Relaxed structures: HfS3 on phosphorene

In the stack, the two sheets are strained by up to about 3% to share a cell.

The stack (Hf18P44S54), relaxed in r2SCAN+rVV10:
116
Lattice="10.8427 0 0 -0.1029 15.236 0 0 0 25.4136" pbc="T T F"
P 0.173 0.376 6.993
P 2.278 1.01 6.995
P 8.053 1.76 6.997
P 10.156 2.397 6.995
P 5.083 3.144 7
P 7.188 3.779 6.994
P 2.12 4.531 7.002
P 4.223 5.164 6.993
P 9.997 5.916 7.001
P 1.257 6.55 6.995
P 7.029 7.301 7.003
P 9.133 7.935 7
P 4.062 8.686 7.001
P 6.165 9.319 7.002
P 1.095 10.071 6.997
P 3.197 10.705 7.002
P 8.972 11.458 6.995
P 0.235 12.09 7.002
P 6.006 12.84 6.994
P 8.109 13.477 7.004
P 3.04 14.224 6.996
P 5.143 14.86 6.997
P 5.596 0.372 9.084
P 7.701 1.015 9.084
P 2.626 1.757 9.081
P 4.732 2.397 9.089
P 10.504 3.142 9.084
P 1.767 3.782 9.09
P 7.541 4.527 9.077
P 9.644 5.167 9.088
P 4.574 5.911 9.076
P 6.676 6.55 9.089
P 1.604 7.301 9.081
P 3.711 7.933 9.087
P 9.485 8.686 9.084
P 0.746 9.322 9.082
P 6.518 10.071 9.088
P 8.622 10.707 9.078
P 3.551 11.455 9.089
P 5.654 12.093 9.077
P 0.585 12.841 9.088
P 2.692 13.478 9.084
P 8.461 14.225 9.093
P 10.568 14.865 9.078
S 7.655 0.442 12.549
S 0.871 2.818 12.549
S 8.838 3.83 12.536
S 4.008 5.523 12.549
S 2.051 6.207 12.548
S 10.021 7.22 12.535
S 8.065 7.905 12.544
S 5.189 8.907 12.538
S 3.233 9.591 12.544
S 0.36 10.605 12.541
S 6.375 12.295 12.545
S 4.419 12.982 12.541
S 1.539 13.993 12.538
S 5.702 1.133 12.554
S 2.83 2.145 12.552
S 6.882 4.516 12.552
S 9.246 11.292 12.555
S 10.423 14.669 12.561
Hf 1.261 0.786 14.105
Hf 7.274 2.482 14.104
Hf 2.443 4.177 14.105
Hf 8.456 5.868 14.099
Hf 3.624 7.559 14.101
Hf 9.637 9.251 14.1
Hf 4.806 10.942 14.099
Hf -0.024 12.634 14.104
Hf 5.987 14.327 14.105
S 9.69 1.633 15
S 4.859 3.327 14.999
S 0.027 5.02 15
S 6.04 6.712 14.999
S 1.209 8.406 14.999
S 7.221 10.098 15.001
S 2.391 11.79 15
S 8.402 13.483 15.002
S 3.572 15.176 15.001
S 6.682 0.789 15.954
S 1.853 2.479 15.953
S 7.869 4.173 15.955
S 3.035 5.866 15.957
S 9.046 7.559 15.956
S 4.217 9.253 15.955
S 10.229 10.943 15.956
S 5.398 12.636 15.956
S 0.568 14.331 15.956
Hf 4.267 1.634 16.854
Hf 10.281 3.326 16.854
Hf 5.45 5.02 16.853
Hf 0.619 6.712 16.853
Hf 6.631 8.404 16.853
Hf 1.801 10.097 16.854
Hf 7.813 11.789 16.854
Hf 2.983 13.483 16.854
Hf 8.995 15.176 16.854
S 2.702 0.281 18.414
S 10.672 1.288 18.406
S 8.715 1.975 18.412
S 5.841 2.982 18.406
S 3.885 3.668 18.412
S 1.008 4.675 18.408
S 9.895 5.362 18.412
S 7.021 6.366 18.408
S 5.066 7.056 18.413
S 2.191 8.06 18.406
S 0.234 8.744 18.414
S 8.203 9.754 18.406
S 6.245 10.436 18.412
S 3.373 11.447 18.406
S 1.416 12.13 18.413
S 9.385 13.141 18.406
S 7.426 13.822 18.413
S 4.556 14.833 18.405
